Relaxed structures from a DFT study of a free-standing (111) film of 3 cation layers cut from monoclinic (P21/c) ZrO2; in-plane lattice relaxed, with areas as cut, bare

They can include metastable forms, forms that only their symmetry keeps from distorting, and reference structures, such as a clean host or a free molecule. Many lattices were held, and may come from another functional. Learned potentials proposed many of the starting structures, and made any amorphous part.

A film (24 O and 12 Zr atoms), relaxed in r2SCAN+rVV10 with the lattice free:
36
Lattice="7.0891 0.0965 0 -2.958 6.6112 0 0 0 22" pbc="T T F"
O -1.195 5.939 7.02
O 1.759 5.354 7.246
O -0.385 1.34 7.318
O 3.339 2.006 7.5
Zr 5.019 0.712 8.012
Zr 1.518 1.039 7.991
Zr -0.14 4.719 8.194
Zr 3.123 4.088 8.256
O 1.272 3.17 8.633
O 5.15 3.916 8.643
O 3.262 5.976 9.175
O 0.168 6.476 9.154
O 5.14 1.543 9.908
O 1.074 0.976 10.087
O 3.15 3.603 10.292
O -0.148 4.277 10.459
Zr 5.134 3.365 10.787
Zr 1.367 2.903 10.949
Zr 6.33 0.212 11.051
Zr -0.396 6.362 11.214
O -2.203 5.353 11.542
O 1.589 6.125 11.708
O -0.465 2.043 11.913
O 2.558 1.573 12.091
O 4.571 3.249 12.847
O 1.48 3.751 12.824
O -0.41 5.811 13.358
O 3.467 6.556 13.368
Zr 1.616 5.639 13.744
Zr 4.879 5.006 13.807
Zr 6.18 2.075 14.009
Zr 2.679 2.403 13.988
O 4.358 1.109 14.501
O 0.994 1.68 14.682
O 2.981 4.372 14.755
O -1.154 3.691 14.98
